Relaxed surfaces of AgYS2 (Pnma)

Miller indices refer to the conventional cell with roughly a = 13.5 Å, b = 4.1 Å, c = 6.7 Å. A slab's termination, or an adsorbate's site, needn't be the most stable one. Unless it was free, the lattice is the bulk crystal's, which may come from another functional.

A (100) slab (4 Ag, 8 S and 4 Y atoms), relaxed in r2SCAN:
16
Lattice="4.0592 0 0 0 6.6831 0 0 0 27.7693" pbc="T T F"
S 1.015 4.454 7.479
Ag 1.015 6.521 8.628
Y 3.044 3.576 8.945
S 1.015 1.866 9.901
S 3.044 5.312 10.978
Y 1.015 0.154 11.998
Ag 3.044 3.812 12.933
S 3.044 1.396 13.396
S 1.015 5.287 14.373
Ag 1.015 2.871 14.836
Y 3.044 6.529 15.772
S 1.015 1.371 16.791
S 3.044 4.817 17.868
Y 1.015 3.107 18.824
Ag 3.044 0.162 19.141
S 3.044 2.229 20.291

A (011) slab (12 Ag, 24 S and 12 Y atoms), relaxed in r2SCAN with the first 20 atoms held:
48
Lattice="7.8192 0 0 0 13.4586 0 0 0 26.0629" pbc="T T F"
S 4.214 9.697 11.119
S 0.304 10.491 11.119
S 4.798 2.968 11.474
S 0.888 3.761 11.474
Ag 5.481 7.696 11.889
Ag 1.571 12.491 11.889
Y 1.962 8.573 12.126
Y 5.872 11.615 12.126
S 7.151 0.495 12.903
S 3.241 6.235 12.903
S 7.573 7.224 13.16
S 3.663 12.964 13.16
Y 4.942 1.843 13.937
Y 1.033 4.886 13.937
Ag 1.424 0.967 14.174
Ag 5.333 5.762 14.174
S 2.107 9.697 14.589
S 6.016 10.491 14.589
S 2.691 2.968 14.944
S 6.6 3.761 14.944
S 6.286 9.721 7.668
S 2.377 10.467 7.668
Y 4.091 8.714 8.688
Y 0.181 11.474 8.688
Ag 7.528 8.047 8.903
Ag 3.618 12.141 8.903
S 1.337 0.475 9.366
S 5.246 6.254 9.366
S 1.858 7.188 9.701
S 5.768 12.999 9.701
Ag 3.392 1.167 10.498
Ag 7.301 5.562 10.498
Y 7.123 1.687 10.601
Y 3.213 5.043 10.601
Y 7.601 8.416 15.462
Y 3.691 11.772 15.462
Ag 3.513 7.897 15.564
Ag 7.422 12.291 15.564
S 5.046 0.459 16.362
S 1.137 6.27 16.362
S 5.568 7.204 16.697
S 1.658 12.984 16.697
Ag 7.196 1.318 17.16
Ag 3.286 5.411 17.16
Y 2.814 1.984 17.375
Y 6.723 4.745 17.375
S 0.618 2.992 18.395
S 4.528 3.737 18.395
